Relaxed structures from a DFT study of interstitial H in amorphous In-Ga-Zn oxide (In:Ga:Zn = 2:1:2)

They can include metastable forms and reference structures, such as a clean host or a free molecule. Learned potentials proposed many of the starting structures, and made any amorphous part.

A periodic cell (Ga14HIn28O91Zn28, charge +1), relaxed in r2SCAN:
162
Lattice="12.712 0 0 0 12.712 0 0 0 12.712" pbc="T T T"
In 6.491 3.432 0.027
Ga 1.733 4.352 0.024
O 2.276 2.58 0.132
O 7.866 7.491 0.331
In 8.905 5.673 0.37
In 0.554 11.918 0.382
O 7.862 1.947 0.571
O 10.227 0.445 0.719
O 9.946 3.567 0.747
O 0.349 5.596 0.73
O 7.387 11.743 0.709
Zn 11.801 3.897 0.816
Zn 3.657 6.329 0.801
O 9.692 9.809 0.94
In 1.35 8.826 0.951
O 5.13 2.129 1.066
Zn 6.147 8.372 1.161
O 5.402 6.569 1.418
Zn 3.748 11.19 1.436
Zn 6.47 0.62 1.623
O 10.413 6.649 1.588
O 7.377 4.58 1.731
O 2.737 4.795 1.652
Ga 10.678 8.48 1.665
O 0.115 0.673 1.757
O 1.843 10.811 1.828
O 4.529 9.476 1.949
Zn 3.762 3.172 2.078
Zn 8.274 10.537 2.052
In 8.7 3.001 2.405
O 1.81 7.464 2.522
In 11.018 0.153 2.618
O 12.599 3.498 2.59
O 12.236 9.146 2.551
O 4.982 12.17 2.658
Ga 0.972 1.973 2.756
In 1.071 5.357 2.845
Ga 6.113 5.614 2.794
O 6.994 9.313 2.776
O 2.737 1.787 2.905
O 9.491 11.574 3.192
O 7.232 1.649 3.288
O 5.114 4.048 3.38
In 3.538 8.351 3.422
Ga 5.706 10.581 3.417
Zn 10.453 6.324 3.586
O 9.853 8.451 3.604
O 9.969 1.617 3.703
O 9.685 4.449 3.684
Zn 1.388 10.777 3.683
Ga 0.308 8.068 3.844
Zn 3.687 0.408 3.903
O 12.373 6.38 3.978
O 7.261 6.342 4.12
O 4.62 6.727 4.066
Zn 7.992 8.242 4.081
O 12.247 11.642 4.109
Ga 5.945 2.6 4.263
In 8.397 0.218 4.547
O 0.258 1.725 4.511
O 2.068 4.523 4.481
In 10.686 10.204 4.46
In 11.14 3.151 4.564
O 1.745 9.024 4.596
O 4.535 9.784 4.603
O 6.901 11.439 4.6
Zn 3.837 5.027 4.668
O 2.271 12.106 4.822
O 4.802 1.459 5.08
Ga 0.62 0.069 5.232
In 8.351 4.973 5.397
O 6.823 3.515 5.576
O 12.002 8.76 5.615
Zn 1.466 3.269 5.663
O 10.071 6.265 5.784
In 5.839 7.078 5.785
O 9.554 11.346 5.841
O 7.36 8.632 5.955
O 12.268 3.671 6.225
O 9.566 3.442 6.263
O 4.562 5.338 6.441
O 7.667 0.669 6.497
Zn 1.121 8.721 6.482
In 3.958 10.141 6.501
In 7.439 10.739 6.484
Zn 5.694 0.645 6.575
Ga 10.909 7.666 6.634
O 12.599 12.641 6.894
O 1.759 2.136 7.14
O 7.311 5.912 7.082
O 4.601 8.195 7.058
Zn 10.596 12.252 7.118
O 5.397 11.477 7.221
O 2.093 10.18 7.339
Zn 8.641 2.123 7.403
In 5.803 3.912 7.356
In 10.764 4.733 7.394
Zn 8.067 7.651 7.615
O 9.73 8.673 7.616
O 1.689 7.375 7.717
In 12.441 2.109 7.794
O 10.412 1.338 7.984
O 4.859 2.001 7.977
In 3.725 6.549 8.027
O 11.575 6.634 8.059
Ga 3.055 1.631 8.323
O 8.05 10.649 8.413
In 0.974 11.705 8.479
O 7.342 2.995 8.654
O 2.903 12.554 8.65
O 2.598 4.926 8.752
In 0.704 5.769 8.75
O 10.88 11.349 8.829
O 12.232 3.961 8.909
Ga 9.713 9.938 9.027
O 5.441 5.106 9.141
Zn 2.313 9.024 9.062
Zn 4.655 11.679 9.064
O 9.624 4.901 9.152
H 11.695 8.515 9.326
O 0.115 0.83 9.51
O 0.624 9.936 9.526
Zn 6.163 1.742 9.617
In 7.568 5.048 9.556
O 8.135 7.238 9.624
Zn 10.154 6.763 9.738
O 3.536 7.631 9.84
In 10.756 0.442 9.949
Zn 7.742 11.821 9.859
O 11.031 8.684 10.019
O 3.727 10.262 10.013
O 2.803 2.312 10.054
In 3.905 4.122 10.188
O 6.004 12.562 10.2
Zn 10.995 4.063 10.512
O 0.483 6.647 10.649
O 8.842 10.136 10.776
O 8.93 0.207 10.947
O 10.633 2.25 11.05
In 0.973 1.969 11.069
O 5.265 2.704 11.118
Zn 2.3 6.881 11.092
Ga 12.375 9.747 11.133
Zn 4.303 8.794 11.222
Zn 2.737 11.32 11.194
In 7.766 8.453 11.287
O 10.559 5.849 11.523
O 7.657 4.707 11.607
O 11.625 11.374 11.748
O 1.823 0.199 11.782
O 0.127 3.687 11.809
O 3.093 5.199 11.769
O 5.981 9.36 11.95
O 1.307 10.19 12.059
Zn 6.027 11.361 12.085
In 3.849 1.388 12.19
Ga 12.117 6.592 12.167
Ga 9.511 1.848 12.438
In 9.524 11.442 12.39
O 4.24 12.035 12.453
O 2.988 7.935 12.604
O 12.141 8.397 12.632

A periodic cell (Ga14HIn28O91Zn28, charge +1), relaxed in HSE06:
162
Lattice="12.712 0 0 0 12.712 0 0 0 12.712" pbc="T T T"
In 6.513 3.41 0.029
Ga 1.734 4.348 0.016
O 2.306 2.59 0.108
O 7.843 7.456 0.324
In 8.914 5.669 0.37
In 0.585 11.912 0.376
O 7.877 1.942 0.578
O 10.239 0.425 0.715
O 0.347 5.579 0.711
O 7.375 11.765 0.711
O 9.951 3.554 0.757
Zn 11.808 3.885 0.804
Zn 3.687 6.302 0.774
In 1.442 8.824 0.881
O 9.637 9.774 0.923
O 5.145 2.15 1.086
Zn 6.12 8.369 1.17
Zn 3.749 11.179 1.447
O 5.398 6.562 1.462
Zn 6.471 0.623 1.641
O 2.728 4.804 1.644
O 10.376 6.659 1.616
O 7.388 4.563 1.73
O 0.122 0.641 1.77
Ga 10.565 8.484 1.779
O 1.824 10.786 1.815
O 4.481 9.448 1.95
Zn 8.247 10.567 2.039
Zn 3.757 3.189 2.098
In 8.708 2.994 2.402
O 1.773 7.505 2.49
In 11.017 0.145 2.614
O 12.617 3.497 2.569
O 12.106 9.197 2.63
O 4.972 12.162 2.67
Ga 0.956 1.967 2.751
In 1.064 5.356 2.829
Ga 6.138 5.583 2.79
O 6.961 9.34 2.772
O 2.721 1.798 2.894
O 9.494 11.57 3.187
O 7.247 1.656 3.3
O 5.12 4.055 3.398
In 3.507 8.361 3.441
Ga 5.69 10.591 3.444
Zn 10.451 6.291 3.609
O 9.781 8.454 3.64
O 9.972 1.602 3.701
O 9.671 4.422 3.703
Zn 1.357 10.79 3.672
Ga 0.291 8.081 3.793
Zn 3.671 0.426 3.905
O 12.376 6.393 3.946
O 7.235 6.33 4.131
O 4.575 6.764 4.117
Zn 7.925 8.256 4.095
O 12.225 11.666 4.119
Ga 5.959 2.606 4.274
In 10.699 10.193 4.443
In 8.406 0.199 4.542
O 0.239 1.74 4.508
O 2.06 4.542 4.47
In 11.1 3.127 4.595
O 1.707 9.027 4.574
O 4.484 9.821 4.599
O 6.909 11.43 4.613
Zn 3.828 5.045 4.68
O 2.236 12.132 4.788
O 4.818 1.456 5.067
Ga 0.6 0.083 5.226
In 8.341 4.98 5.411
Zn 1.425 3.277 5.631
O 6.819 3.525 5.591
O 11.971 8.764 5.637
O 10.067 6.256 5.786
In 5.829 7.056 5.799
O 9.568 11.328 5.832
O 7.325 8.636 5.976
O 12.24 3.661 6.225
O 9.555 3.459 6.276
O 7.686 0.671 6.474
O 4.554 5.326 6.465
Zn 1.106 8.734 6.464
In 3.991 10.116 6.521
In 7.462 10.734 6.487
Zn 5.711 0.636 6.556
Ga 10.89 7.664 6.642
O 12.616 12.641 6.9
O 1.754 2.159 7.129
O 7.296 5.921 7.071
O 4.604 8.181 7.059
Zn 10.613 12.232 7.118
O 5.41 11.468 7.211
O 2.114 10.179 7.321
Zn 8.638 2.125 7.398
In 5.814 3.919 7.372
In 10.755 4.735 7.403
Zn 8.031 7.655 7.648
O 1.671 7.364 7.683
O 9.716 8.637 7.662
In 12.454 2.118 7.798
O 10.429 1.344 7.959
O 4.867 2.005 7.962
In 3.683 6.557 7.997
O 11.57 6.622 8.05
Ga 3.06 1.646 8.294
O 8.063 10.649 8.409
In 1 11.717 8.463
O 2.908 12.573 8.637
O 7.348 2.993 8.661
In 0.697 5.773 8.735
O 2.597 4.96 8.782
O 10.859 11.365 8.848
O 12.227 3.969 8.893
Zn 2.322 9.05 9.046
Ga 9.72 9.935 9.04
Zn 4.675 11.698 9.048
O 9.619 4.913 9.156
O 5.466 5.07 9.165
H 11.71 8.526 9.33
O 0.11 0.843 9.512
O 0.636 9.966 9.513
Zn 6.148 1.749 9.62
In 7.577 5.029 9.587
Zn 10.149 6.774 9.742
O 8.117 7.225 9.656
O 3.535 7.649 9.796
In 10.745 0.484 9.915
Zn 7.764 11.813 9.864
O 2.807 2.335 10.011
O 11.059 8.692 10.028
O 3.751 10.282 9.995
In 3.913 4.116 10.183
O 6.029 12.559 10.193
Zn 11.004 4.071 10.513
O 0.512 6.613 10.634
O 8.846 10.117 10.78
O 8.971 0.172 10.957
In 1.016 1.968 11.048
O 10.585 2.264 11.032
Zn 2.338 6.846 11.05
O 5.259 2.692 11.139
Ga 12.429 9.741 11.138
Zn 4.325 8.796 11.176
Zn 2.778 11.352 11.185
In 7.777 8.449 11.312
O 10.579 5.867 11.536
O 7.669 4.689 11.626
O 1.838 0.216 11.789
O 0.139 3.65 11.803
O 3.109 5.178 11.766
O 11.666 11.327 11.806
O 5.991 9.355 11.945
O 1.379 10.213 12.03
Zn 6.031 11.358 12.088
In 3.871 1.396 12.234
Ga 12.15 6.607 12.152
Ga 9.52 1.829 12.446
In 9.578 11.413 12.38
O 4.252 12.054 12.472
O 3.038 7.905 12.558
O 12.265 8.399 12.603

A periodic cell (Ga14In28O91Zn28), relaxed in r2SCAN:
161
Lattice="12.712 0 0 0 12.712 0 0 0 12.712" pbc="T T T"
In 6.5 3.411 0.028
Ga 1.756 4.318 0.031
O 12.097 8.33 0.025
O 2.333 2.549 0.128
O 7.872 7.462 0.338
In 0.48 11.872 0.323
In 8.923 5.648 0.365
O 7.869 1.931 0.574
O 10.235 0.447 0.716
O 9.946 3.549 0.739
O 0.36 5.555 0.736
O 7.372 11.729 0.743
Zn 11.804 3.858 0.788
Zn 3.65 6.322 0.812
In 1.336 8.804 0.91
O 9.693 9.792 0.928
O 5.139 2.09 1.059
Zn 6.14 8.347 1.159
O 5.397 6.547 1.427
Zn 3.733 11.169 1.436
Zn 6.471 0.602 1.634
O 10.401 6.624 1.606
Ga 10.726 8.453 1.585
O 0.128 0.633 1.739
O 7.373 4.554 1.732
O 2.744 4.775 1.659
O 1.814 10.783 1.771
O 4.512 9.461 1.966
Zn 3.765 3.138 2.054
Zn 8.283 10.489 2.06
In 8.711 2.978 2.395
O 1.784 7.461 2.504
In 11.022 0.146 2.613
O 12.6 3.468 2.572
O 12.182 9.176 2.616
Ga 0.969 1.942 2.742
O 4.966 12.144 2.666
In 1.058 5.339 2.836
Ga 6.114 5.582 2.792
O 6.979 9.291 2.778
O 2.735 1.787 2.925
O 9.488 11.564 3.172
O 7.235 1.63 3.291
O 5.108 4.023 3.38
In 3.514 8.342 3.431
Ga 5.7 10.56 3.429
Zn 10.432 6.347 3.601
O 9.824 8.422 3.621
Zn 1.356 10.766 3.635
O 9.972 1.604 3.704
O 9.68 4.435 3.684
Ga 0.295 8.057 3.846
Zn 3.682 0.392 3.907
O 12.366 6.366 3.971
O 7.242 6.321 4.124
O 4.594 6.716 4.075
Zn 7.98 8.227 4.093
O 12.236 11.643 4.095
Ga 5.949 2.582 4.269
In 10.696 10.172 4.416
In 8.406 0.193 4.546
O 0.253 1.715 4.5
O 2.055 4.527 4.484
In 11.137 3.145 4.562
O 1.736 9.022 4.58
O 4.544 9.751 4.623
O 6.904 11.414 4.614
Zn 3.831 5.007 4.667
O 2.247 12.091 4.777
O 4.812 1.43 5.082
Ga 0.607 0.055 5.218
In 8.359 4.966 5.398
Zn 1.456 3.255 5.649
O 6.829 3.507 5.569
O 12.01 8.751 5.616
O 10.068 6.268 5.78
In 5.834 7.059 5.782
O 9.576 11.335 5.814
O 7.35 8.614 5.965
O 12.266 3.656 6.221
O 9.572 3.441 6.277
O 4.558 5.317 6.444
O 7.683 0.671 6.491
Zn 1.121 8.724 6.482
In 4.004 10.109 6.534
In 7.483 10.714 6.497
Zn 5.713 0.624 6.58
Ga 10.911 7.674 6.648
O 12.598 12.637 6.884
O 1.762 2.143 7.141
O 7.306 5.895 7.082
O 4.638 8.17 7.092
Zn 10.586 12.216 7.138
O 5.431 11.459 7.245
O 2.121 10.172 7.318
Zn 8.659 2.112 7.414
In 5.837 3.924 7.363
In 10.77 4.745 7.394
Zn 8.056 7.646 7.64
O 9.72 8.655 7.622
O 1.718 7.37 7.706
In 12.437 2.106 7.798
O 10.418 1.32 7.995
O 4.881 2.011 7.967
In 3.737 6.529 8.04
O 11.614 6.617 8.018
Ga 3.075 1.635 8.303
O 8.131 10.679 8.411
In 0.994 11.707 8.451
O 2.925 12.555 8.6
O 7.372 3.016 8.662
O 2.592 4.923 8.78
In 0.705 5.79 8.762
O 10.884 11.343 8.848
O 12.233 3.962 8.909
Zn 2.282 9.005 9.055
Ga 9.757 9.889 9.092
Zn 4.652 11.687 9.083
O 9.647 5.003 9.152
O 5.444 5.106 9.151
O 0.135 0.825 9.497
O 0.619 9.954 9.475
Zn 6.192 1.756 9.61
In 7.591 5.098 9.567
O 8.083 7.264 9.631
Zn 10.264 6.894 9.735
O 3.523 7.623 9.842
Zn 7.731 11.839 9.864
In 10.777 0.418 9.972
O 3.719 10.252 10.008
O 2.83 2.284 10.05
In 3.914 4.108 10.195
O 10.777 8.74 10.232
O 5.995 12.589 10.197
Zn 10.967 4.078 10.489
O 0.479 6.653 10.673
O 8.642 10.284 10.835
O 8.925 0.289 10.969
O 10.68 2.259 11.05
Ga 12.232 9.697 10.982
In 0.996 1.941 11.063
O 5.278 2.697 11.119
Zn 2.301 6.865 11.102
Zn 4.326 8.772 11.195
Zn 2.678 11.241 11.205
In 7.83 8.467 11.318
O 10.572 5.807 11.536
O 7.672 4.68 11.606
O 11.569 11.385 11.68
O 1.81 0.153 11.777
O 0.176 3.656 11.816
O 3.107 5.188 11.778
O 5.975 9.31 11.98
O 1.185 10.125 11.996
Zn 6.031 11.298 12.117
In 3.879 1.338 12.161
Ga 12.112 6.556 12.191
Ga 9.497 1.821 12.391
In 9.486 11.458 12.405
O 4.234 11.984 12.438
O 2.996 7.928 12.603

A periodic cell (Ga14HIn28O91Zn28, charge -1), relaxed in r2SCAN:
162
Lattice="12.712 0 0 0 12.712 0 0 0 12.712" pbc="T T T"
O 2.516 2.562 0.044
In 6.518 3.424 0.034
Ga 1.81 4.321 0.011
O 2.772 7.851 0.115
O 7.91 7.521 0.171
In 8.914 5.706 0.308
In 0.515 11.903 0.301
O 7.893 1.953 0.566
O 9.965 3.583 0.721
O 0.339 5.566 0.721
O 10.207 0.455 0.757
Zn 11.823 3.868 0.762
Zn 3.622 6.346 0.893
In 1.216 8.812 1.017
O 9.783 9.911 1.047
O 7.359 11.752 1.014
O 5.178 2.048 1.055
Zn 6.109 8.28 1.15
O 5.418 6.469 1.39
Zn 3.748 11.138 1.448
Ga 10.721 8.46 1.536
O 10.347 6.658 1.609
O 0.122 0.639 1.733
Zn 6.428 0.597 1.72
O 7.396 4.565 1.727
O 2.717 4.74 1.661
O 1.812 10.816 1.789
Zn 3.748 3.085 1.964
O 4.508 9.465 2.071
Zn 8.312 10.456 2.187
In 8.727 2.985 2.374
O 12.243 9.08 2.538
In 11.025 0.128 2.631
O 12.587 3.472 2.57
O 1.761 7.406 2.651
O 4.927 12.125 2.727
Ga 0.945 1.949 2.762
In 1.026 5.341 2.828
Ga 6.129 5.576 2.796
O 6.973 9.232 2.798
O 2.711 1.794 2.924
O 7.239 1.652 3.309
O 5.094 4.017 3.342
O 9.512 11.57 3.272
In 3.486 8.353 3.495
Ga 5.689 10.526 3.462
Zn 10.409 6.35 3.579
O 9.967 1.608 3.699
O 9.676 4.442 3.676
O 9.838 8.442 3.696
Zn 1.367 10.794 3.651
Zn 3.663 0.399 3.913
Ga 0.293 8.026 3.879
O 12.316 6.341 3.994
O 4.624 6.724 4.046
O 7.255 6.329 4.128
Zn 7.981 8.239 4.146
O 12.235 11.618 4.13
Ga 5.928 2.596 4.253
O 0.205 1.713 4.493
O 2.04 4.585 4.488
In 10.665 10.187 4.524
In 8.379 0.205 4.554
In 11.12 3.15 4.568
Zn 3.834 5.016 4.607
O 1.716 9.071 4.595
O 6.939 11.368 4.634
O 4.554 9.737 4.7
O 2.239 12.115 4.808
O 4.813 1.431 5.07
Ga 0.603 0.077 5.233
In 8.352 4.957 5.386
O 6.81 3.523 5.548
O 12.024 8.723 5.599
Zn 1.433 3.358 5.674
O 10.073 6.216 5.815
In 5.812 7.093 5.782
O 9.567 11.367 5.905
O 7.326 8.643 6.022
O 12.244 3.673 6.234
O 9.562 3.421 6.255
O 4.523 5.345 6.405
O 7.684 0.661 6.519
Zn 1.124 8.733 6.47
Zn 5.707 0.658 6.589
Ga 10.949 7.615 6.62
In 3.982 10.146 6.594
In 7.488 10.755 6.589
O 12.611 12.706 6.9
O 1.744 2.216 7.114
O 7.288 5.905 7.05
O 4.556 8.165 7.068
Zn 10.606 12.353 7.121
O 5.463 11.473 7.244
In 5.824 3.994 7.329
O 2.071 10.174 7.338
Zn 8.663 2.123 7.424
In 10.751 4.725 7.414
O 9.751 8.715 7.434
Zn 8.07 7.658 7.628
O 1.643 7.331 7.659
In 12.461 2.128 7.837
O 4.87 2.093 7.882
In 3.658 6.519 7.991
O 10.429 1.376 8.059
O 11.55 6.636 8.099
Ga 3.081 1.692 8.226
O 2.897 12.604 8.412
O 8.237 10.686 8.536
In 0.975 11.712 8.487
O 7.372 3.078 8.6
O 2.575 4.9 8.759
In 0.692 5.792 8.804
Ga 9.924 9.919 8.836
O 11.014 11.393 8.77
O 12.25 3.973 8.931
O 5.442 5.133 9.142
Zn 2.177 8.998 9.066
Zn 4.593 11.834 9.059
O 9.646 4.87 9.162
O 0.174 0.831 9.535
Zn 6.186 1.875 9.536
In 7.604 5.088 9.546
H 6.269 8.723 9.533
O 0.545 9.939 9.502
O 8.259 7.194 9.561
Zn 10.254 6.912 9.775
O 3.453 7.66 9.768
O 3.676 10.328 9.857
Zn 7.641 11.88 9.936
O 5.95 0.062 10.023
In 10.822 0.393 10.027
O 2.889 2.277 9.988
In 3.912 4.137 10.205
O 10.596 8.905 10.246
Zn 4.858 8.856 10.349
Zn 10.939 4.044 10.478
O 0.541 6.727 10.662
O 8.958 0.288 10.972
Ga 12.171 9.72 11.027
In 1.125 1.906 11.084
O 10.736 2.244 11.091
O 5.306 2.747 11.117
In 7.543 8.461 11.114
Zn 2.378 7.013 11.188
O 7.938 10.489 11.311
Zn 2.805 11.045 11.364
O 10.616 5.819 11.491
O 7.687 4.68 11.586
O 11.529 11.432 11.68
O 1.939 0.095 11.773
O 3.114 5.242 11.76
O 0.262 3.602 11.853
O 1.156 10.124 12.038
In 4.019 1.245 12.098
Ga 12.162 6.566 12.144
O 5.691 9.111 12.122
Ga 9.522 1.837 12.405
Zn 6.179 10.977 12.388
O 4.376 11.883 12.442
In 9.396 11.484 12.466
O 12.01 8.356 12.648

A periodic cell (Ga14HIn28O91Zn28, charge -1), relaxed in HSE06:
162
Lattice="12.712 0 0 0 12.712 0 0 0 12.712" pbc="T T T"
O 2.534 2.549 0.025
In 6.538 3.403 0.031
Ga 1.814 4.3 0.007
O 7.877 7.495 0.138
O 2.759 7.832 0.102
In 8.911 5.713 0.293
In 0.515 11.896 0.299
O 7.907 1.95 0.572
O 9.97 3.568 0.731
O 0.339 5.549 0.706
O 10.213 0.438 0.755
Zn 11.83 3.851 0.757
Zn 3.611 6.338 0.898
In 1.226 8.804 1.002
O 9.787 9.91 1.046
O 7.367 11.761 1.014
O 5.194 2.067 1.076
Zn 6.093 8.282 1.162
O 5.393 6.483 1.443
Ga 10.751 8.461 1.48
Zn 3.751 11.131 1.46
O 10.306 6.681 1.604
Zn 6.433 0.595 1.747
O 7.391 4.557 1.717
O 2.707 4.727 1.652
O 0.111 0.598 1.755
O 1.805 10.802 1.769
Zn 3.752 3.093 1.998
O 4.494 9.461 2.097
Zn 8.315 10.46 2.181
In 8.728 2.991 2.371
O 12.245 9.066 2.513
In 11.004 0.122 2.631
O 12.606 3.465 2.553
O 1.77 7.403 2.642
O 4.928 12.119 2.738
Ga 0.93 1.931 2.755
In 1.03 5.334 2.82
Ga 6.142 5.557 2.797
O 6.969 9.249 2.803
O 2.696 1.787 2.908
O 7.25 1.666 3.323
O 9.503 11.575 3.287
O 5.098 4.025 3.367
In 3.478 8.355 3.512
Ga 5.682 10.524 3.478
Zn 10.404 6.361 3.568
Zn 1.343 10.793 3.63
O 9.963 1.605 3.695
O 9.666 4.435 3.681
O 9.826 8.446 3.752
Zn 3.654 0.408 3.917
Ga 0.288 8.023 3.857
O 12.317 6.341 3.962
O 7.244 6.321 4.13
O 4.599 6.749 4.104
O 12.205 11.608 4.131
Zn 7.963 8.243 4.152
Ga 5.939 2.604 4.271
O 0.187 1.713 4.487
O 2.042 4.578 4.477
In 10.647 10.185 4.537
In 8.371 0.2 4.558
In 11.084 3.141 4.582
Zn 3.827 5.034 4.639
O 1.699 9.068 4.572
O 6.94 11.366 4.648
O 4.53 9.755 4.707
O 2.202 12.131 4.766
O 4.827 1.427 5.062
Ga 0.574 0.071 5.216
In 8.348 4.965 5.39
Zn 1.392 3.336 5.633
O 6.805 3.541 5.562
O 12.025 8.716 5.595
O 10.076 6.203 5.818
In 5.814 7.08 5.802
O 9.567 11.361 5.915
O 7.31 8.643 6.032
O 12.219 3.657 6.224
O 9.555 3.437 6.256
O 4.521 5.345 6.442
O 7.697 0.679 6.504
Zn 1.13 8.754 6.455
Zn 5.721 0.656 6.584
Ga 10.947 7.61 6.606
In 4.024 10.121 6.614
In 7.494 10.742 6.586
O 12.621 12.698 6.898
O 7.283 5.914 7.039
O 1.737 2.236 7.111
O 4.581 8.159 7.093
Zn 10.615 12.35 7.13
O 5.475 11.467 7.241
In 5.837 4.006 7.347
O 2.107 10.184 7.321
Zn 8.666 2.135 7.427
In 10.751 4.73 7.407
O 9.757 8.696 7.443
O 1.64 7.34 7.644
Zn 8.066 7.658 7.641
In 12.467 2.14 7.839
O 4.877 2.107 7.872
In 3.639 6.538 7.99
O 10.446 1.387 8.051
O 11.558 6.628 8.078
Ga 3.087 1.72 8.206
O 2.917 12.634 8.408
O 8.223 10.648 8.528
In 1.022 11.745 8.458
O 7.375 3.083 8.61
O 2.58 4.939 8.786
In 0.691 5.801 8.789
Ga 9.92 9.912 8.832
O 10.973 11.405 8.789
O 12.25 3.987 8.909
O 9.645 4.876 9.146
Zn 2.184 9.025 9.051
Zn 4.609 11.847 9.055
O 5.467 5.11 9.171
O 0.178 0.842 9.526
Zn 6.172 1.884 9.543
O 0.568 10.005 9.483
In 7.617 5.079 9.567
O 8.261 7.186 9.575
H 6.259 8.681 9.575
Zn 10.258 6.918 9.769
O 3.434 7.676 9.764
O 3.683 10.35 9.861
Zn 7.665 11.863 9.932
O 5.984 0.057 10.001
In 10.828 0.412 10.018
O 2.885 2.312 9.956
In 3.92 4.14 10.207
O 10.639 8.911 10.225
Zn 4.823 8.86 10.398
Zn 10.93 4.042 10.457
O 0.543 6.71 10.647
O 8.985 0.264 10.97
Ga 12.189 9.755 10.996
In 1.16 1.9 11.063
O 10.712 2.248 11.082
O 5.296 2.735 11.138
In 7.514 8.463 11.11
Zn 2.381 6.979 11.177
O 7.953 10.474 11.314
Zn 2.797 11.067 11.359
O 10.62 5.815 11.488
O 7.698 4.66 11.594
O 11.542 11.433 11.692
O 1.921 0.096 11.78
O 3.118 5.222 11.762
O 0.278 3.563 11.858
O 1.15 10.118 12.029
Ga 12.174 6.552 12.128
O 5.686 9.137 12.145
In 4.039 1.253 12.151
Ga 9.535 1.827 12.417
Zn 6.188 10.995 12.39
In 9.412 11.473 12.456
O 4.371 11.907 12.454
O 12.024 8.335 12.642

A periodic cell (Ga14HIn28O91Zn28, charge +1), relaxed in r2SCAN:
162
Lattice="12.712 0 0 0 12.712 0 0 0 12.712" pbc="T T T"
In 6.497 3.422 0.026
Ga 1.744 4.326 0.04
O 12.1 8.339 0.023
O 2.285 2.548 0.136
O 7.852 7.471 0.34
In 0.482 11.881 0.329
In 8.91 5.66 0.368
O 7.866 1.939 0.567
O 10.228 0.462 0.717
O 9.943 3.556 0.736
O 0.358 5.569 0.749
O 7.369 11.741 0.738
Zn 11.8 3.866 0.8
Zn 3.659 6.309 0.804
In 1.363 8.812 0.898
O 9.664 9.779 0.912
O 5.132 2.112 1.066
Zn 6.136 8.36 1.163
O 5.39 6.563 1.444
Zn 3.738 11.183 1.441
Zn 6.47 0.621 1.635
O 10.396 6.628 1.61
O 0.126 0.64 1.741
O 7.372 4.564 1.732
O 2.74 4.778 1.665
Ga 10.661 8.462 1.662
O 1.809 10.787 1.753
O 4.505 9.468 1.948
Zn 3.771 3.156 2.087
Zn 8.272 10.496 2.066
In 8.706 2.985 2.395
O 1.776 7.477 2.5
In 11.02 0.154 2.61
O 12.599 3.475 2.577
O 12.166 9.191 2.615
Ga 0.973 1.952 2.733
O 4.969 12.158 2.661
In 1.06 5.341 2.849
Ga 6.118 5.591 2.799
O 6.97 9.3 2.785
O 2.738 1.779 2.915
O 9.491 11.565 3.166
O 7.233 1.637 3.291
O 5.113 4.034 3.394
In 3.523 8.342 3.416
Ga 5.7 10.578 3.429
Zn 10.438 6.322 3.604
O 9.817 8.436 3.61
Zn 1.356 10.775 3.623
O 9.97 1.606 3.708
O 9.676 4.432 3.689
Ga 0.296 8.067 3.823
Zn 3.683 0.398 3.912
O 12.369 6.378 3.976
O 7.239 6.33 4.135
O 4.59 6.727 4.089
Zn 7.97 8.23 4.098
O 12.246 11.652 4.088
Ga 5.95 2.586 4.276
In 10.703 10.185 4.419
In 8.406 0.199 4.544
O 0.269 1.722 4.499
O 2.059 4.525 4.493
In 11.133 3.142 4.568
O 1.738 9.029 4.574
O 4.524 9.775 4.604
O 6.898 11.427 4.615
Zn 3.831 5.017 4.677
O 2.26 12.074 4.796
O 4.807 1.438 5.088
Ga 0.615 0.06 5.208
In 8.35 4.97 5.405
Zn 1.456 3.242 5.648
O 6.832 3.503 5.582
O 12.01 8.763 5.624
O 10.061 6.273 5.773
In 5.822 7.082 5.794
O 9.573 11.338 5.808
O 7.342 8.624 5.974
O 12.265 3.657 6.223
O 9.569 3.446 6.284
Zn 1.147 8.692 6.442
O 7.679 0.666 6.495
O 4.564 5.325 6.45
In 3.958 10.154 6.496
In 7.473 10.726 6.495
Zn 5.711 0.632 6.583
Ga 10.903 7.676 6.635
O 12.594 12.64 6.871
O 1.756 2.127 7.147
O 7.301 5.906 7.092
O 4.568 8.198 7.069
Zn 10.581 12.214 7.132
O 5.406 11.461 7.243
O 2.073 10.188 7.35
Zn 8.648 2.116 7.411
In 5.835 3.92 7.369
In 10.77 4.753 7.393
Zn 8.065 7.648 7.64
O 9.727 8.663 7.628
In 12.426 2.115 7.794
O 1.714 7.419 7.758
O 10.412 1.312 7.991
O 4.877 2.01 7.98
In 3.755 6.518 8.048
O 11.625 6.627 8.008
Ga 3.073 1.653 8.318
O 8.15 10.718 8.398
In 1.015 11.773 8.43
O 2.932 12.565 8.63
O 7.367 3.013 8.671
O 2.584 4.933 8.779
In 0.698 5.79 8.777
O 10.934 11.322 8.835
O 12.229 3.961 8.913
H 12.58 9.463 8.88
Zn 2.401 8.986 9.003
O 5.437 5.108 9.15
Ga 9.747 9.902 9.099
Zn 4.655 11.671 9.085
O 9.648 5.006 9.153
O 0.131 0.807 9.496
O 0.521 9.868 9.473
Zn 6.184 1.753 9.621
In 7.589 5.101 9.564
O 8.094 7.273 9.637
Zn 10.245 6.889 9.74
O 3.575 7.6 9.861
Zn 7.732 11.844 9.862
In 10.761 0.417 9.955
O 3.666 10.246 10.005
O 2.808 2.301 10.058
In 3.91 4.114 10.199
O 10.833 8.737 10.182
O 5.989 12.57 10.21
Zn 10.961 4.08 10.494
O 0.48 6.673 10.682
O 8.677 10.271 10.818
O 8.924 0.284 10.958
O 10.691 2.25 11.046
In 0.968 1.959 11.068
O 5.266 2.697 11.122
Zn 2.308 6.863 11.093
Zn 4.326 8.775 11.222
Ga 12.146 9.624 11.196
Zn 2.709 11.281 11.235
In 7.812 8.476 11.321
O 10.563 5.822 11.538
O 7.666 4.691 11.604
O 11.548 11.349 11.747
O 1.786 0.164 11.769
O 0.157 3.685 11.81
O 3.1 5.186 11.785
O 1.187 10.124 11.949
O 5.974 9.348 11.971
Zn 6.027 11.338 12.101
In 3.858 1.371 12.184
Ga 12.109 6.547 12.199
Ga 9.506 1.844 12.398
In 9.451 11.478 12.424
O 4.222 12.01 12.441
O 3.004 7.926 12.598
